Relaxed surfaces of NaBiO3 (R-3)

Miller indices refer to the conventional cell with roughly a = 5.6 Å, c = 16.0 Å. A slab's termination, or an adsorbate's site, needn't be the most stable one. Unless it was free, the lattice is the bulk crystal's, which may come from another functional.

A (0001) slab (4 Bi, 4 Na and 12 O atoms), relaxed in RPBE:
20
Lattice="5.7241 0 0 -2.8621 4.9572 0 0 0 24.964" pbc="T T F"
Na 0 0 7.744
O 2.191 0.03 8.45
O 4.603 1.882 8.45
O 1.793 3.045 8.45
Bi 0 3.305 9.59
Bi 2.862 1.652 9.73
O 1.048 1.904 10.881
O -1.737 3.098 10.881
O 0.689 4.912 10.881
Na 0 0 11.955
Na 0 3.305 13.009
O 1.737 0.207 14.083
O 4.677 1.401 14.083
O 2.173 3.35 14.083
Bi 2.862 1.652 15.234
Bi 0 0 15.374
O 3.931 0.26 16.514
O 1.121 1.423 16.514
O 3.533 3.275 16.514
Na 0 3.305 17.22

A (0001) slab with OH added as an adsorbate (12 Bi, 1 H, 12 Na and 37 O atoms, net moment 0.4 μB), relaxed in RPBE with the first 30 atoms held:
62
Lattice="0 9.9145 0 -8.5862 4.9572 0 0 0 24.964" pbc="T T F"
Na 0 0 6.494
Na -2.862 4.957 6.494
Na -5.724 9.914 6.494
O -1.121 1.882 7.2
O -3.931 3.045 7.2
O -6.395 4.987 7.2
O -0.671 4.987 7.2
O -3.983 6.839 7.2
O -6.794 8.002 7.2
O -1.069 8.002 7.2
O -3.533 9.945 7.2
O -6.846 11.797 7.2
Bi -5.724 3.305 8.34
Bi 0 3.305 8.34
Bi -2.862 8.262 8.34
Bi -2.862 1.652 8.48
Bi -5.724 6.61 8.48
Bi 0 6.61 8.48
O -1.737 3.098 9.631
O -5.035 4.912 9.631
O -7.539 6.861 9.631
O -1.814 6.861 9.631
O -4.599 8.055 9.631
O -7.897 9.87 9.631
O -2.173 9.87 9.631
O -4.677 11.819 9.631
O -7.461 13.012 9.631
Na 0 0 10.705
Na -2.862 4.957 10.705
Na -5.724 9.914 10.705
Na -0.017 3.328 11.724
Na -2.878 8.282 11.725
Na -5.71 13.183 11.68
O -6.917 5.073 12.742
O -3.871 6.297 12.774
O -1.053 1.433 12.866
O -3.577 3.359 12.902
O -1.114 5.149 12.885
O -0.773 8.314 12.883
O -6.35 8.35 12.888
O -3.969 10.135 12.91
O -6.799 11.383 12.868
Bi -5.749 6.506 13.792
Bi -2.851 1.683 14.049
Bi -0.037 6.634 14.015
Bi -0.031 9.92 14.124
Bi -5.748 10.031 14.149
Bi -2.853 4.963 14.168
O -7.418 6.39 15.185
O -2.192 3.307 15.333
O -4.687 5.257 15.28
O -1.754 6.387 15.315
O -4.779 8.128 15.267
O -7.53 10.194 15.317
O -1.745 10.258 15.349
O -4.595 11.378 15.342
O -7.96 13.217 15.306
Na -5.76 3.333 15.989
Na -8.57 8.236 15.968
Na -2.575 8.333 16.201
H -4.842 6.695 16.489
O -4.884 7.676 16.681

A (0001) slab (12 Bi, 12 Na and 36 O atoms), relaxed in RPBE with the first 30 atoms held:
60
Lattice="0 9.9145 0 -8.5862 4.9572 0 0 0 24.964" pbc="T T F"
Na 0 0 6.494
Na -2.862 4.957 6.494
Na -5.724 9.914 6.494
O -1.121 1.882 7.2
O -3.931 3.045 7.2
O -6.395 4.987 7.2
O -0.671 4.987 7.2
O -3.983 6.839 7.2
O -6.794 8.002 7.2
O -1.069 8.002 7.2
O -3.533 9.945 7.2
O -6.846 11.797 7.2
Bi -5.724 3.305 8.34
Bi 0 3.305 8.34
Bi -2.862 8.262 8.34
Bi -2.862 1.652 8.48
Bi -5.724 6.61 8.48
Bi 0 6.61 8.48
O -1.737 3.098 9.631
O -5.035 4.912 9.631
O -7.539 6.861 9.631
O -1.814 6.861 9.631
O -4.599 8.055 9.631
O -7.897 9.87 9.631
O -2.173 9.87 9.631
O -4.677 11.819 9.631
O -7.461 13.012 9.631
Na 0 0 10.705
Na -2.862 4.957 10.705
Na -5.724 9.914 10.705
Na -5.699 3.295 11.759
Na -8.561 8.251 11.759
Na -2.838 8.251 11.761
O -1.014 1.389 12.834
O -3.523 3.338 12.838
O -6.815 5.151 12.837
O -1.092 5.151 12.836
O -3.877 6.346 12.836
O -6.384 8.295 12.838
O -0.661 8.295 12.835
O -3.953 10.107 12.838
O -6.739 11.302 12.832
Bi -2.829 1.64 13.987
Bi -5.692 6.598 13.988
Bi -8.553 11.555 13.984
Bi -8.553 4.945 14.126
Bi -2.828 4.945 14.128
Bi -5.691 9.902 14.127
O -2.158 3.262 15.267
O -4.619 5.209 15.27
O -7.431 6.365 15.269
O -1.705 6.365 15.268
O -5.022 8.22 15.269
O -7.482 10.165 15.267
O -1.758 10.163 15.267
O -4.569 11.324 15.268
O -7.881 13.176 15.265
Na -5.69 3.294 15.97
Na -2.832 8.248 15.967
Na -8.552 8.251 15.971
